Relaxed structures: In0.5Ga0.5As/In0.75Ga0.25As0.3125P0.6875 on InP(001)

Each layer is strained to the substrate's lattice, and an alloy is one quasirandom cell.

A superlattice of the two layers (As33Ga18In30P15), relaxed in r2SCAN:
96
Lattice="8.3226 0 0 0 8.3226 0 0 0 34.894" pbc="T T T"
Ga 4.168 4.193 0.663
Ga 8.311 4.171 0.687
Ga 4.16 8.274 0.65
In 8.32 8.311 0.736
As 2.087 4.178 1.996
As 6.229 4.247 2.056
As 2.212 8.31 2.117
As 6.11 8.221 2.158
In 2.14 2.125 3.605
In 6.192 2.107 3.592
In 2.118 6.202 3.63
Ga 6.194 6.199 3.561
As 8.195 6.24 4.982
As 0.001 2.072 5.093
As 4.283 6.136 5.113
As 4.171 2.19 5.241
Ga 4.21 4.205 6.627
In 8.284 4.194 6.606
In 4.203 8.286 6.626
In 8.275 8.281 6.614
As 2.187 4.272 8.018
As 6.142 4.166 8.138
As 2.076 8.212 8.134
As 6.241 0.006 8.255
In 2.119 2.115 9.527
Ga 6.203 2.121 9.549
Ga 2.122 6.205 9.526
Ga 6.211 6.212 9.538
As 0.003 6.136 10.828
As 8.218 2.195 10.927
As 4.169 6.241 10.955
As 4.268 2.078 11.052
Ga 8.285 4.199 12.328
In 8.284 8.295 12.319
Ga 4.197 4.188 12.356
Ga 4.211 8.292 12.378
As 2.071 4.153 13.63
As 2.168 0.019 13.72
As 6.25 4.261 13.762
As 6.168 8.227 13.873
In 2.093 6.22 15.217
In 2.086 2.115 15.269
In 6.243 2.121 15.302
Ga 6.231 6.205 15.273
As 4.242 6.201 16.703
As 8.245 6.214 16.689
As 0.017 2.115 16.865
As 4.15 2.122 16.85
In 4.172 8.276 18.281
In 8.316 8.263 18.305
In 0.034 4.234 18.415
In 4.13 4.215 18.391
P 2.106 4.268 19.933
As 6.221 4.254 19.939
As 2.094 8.229 19.856
As 6.233 8.234 19.867
In 2.107 2.097 21.338
Ga 2.147 6.234 21.281
Ga 6.176 6.272 21.318
In 6.223 2.054 21.361
As 0.005 6.244 22.567
P 4.156 6.335 22.648
P 8.321 2.086 22.767
P 4.172 1.979 22.851
In 4.18 4.217 24.122
Ga 4.17 8.263 24.117
In 8.298 4.186 24.175
In 8.307 8.304 24.167
P 6.125 8.209 25.548
P 2.196 8.301 25.461
P 2.095 4.169 25.558
P 6.221 4.271 25.645
In 2.147 2.048 26.947
In 6.178 2.06 26.961
In 2.098 6.265 26.971
Ga 6.208 6.258 26.968
P 4.255 6.25 28.344
P 8.218 6.263 28.298
As 0.008 2.068 28.455
P 4.155 2.076 28.487
In 4.139 4.212 29.863
In 0.02 4.267 29.896
In 8.301 8.224 29.912
In 4.179 8.275 29.88
P 2.103 4.274 31.391
As 6.219 4.257 31.421
As 2.091 8.217 31.451
As 6.228 8.225 31.487
In 2.096 2.146 32.847
Ga 2.149 6.176 32.817
In 6.23 2.104 32.896
Ga 6.169 6.215 32.873
As 0.009 6.149 34.124
P 4.148 6.22 34.2
P 0.004 2.179 34.31
P 4.16 2.083 34.364
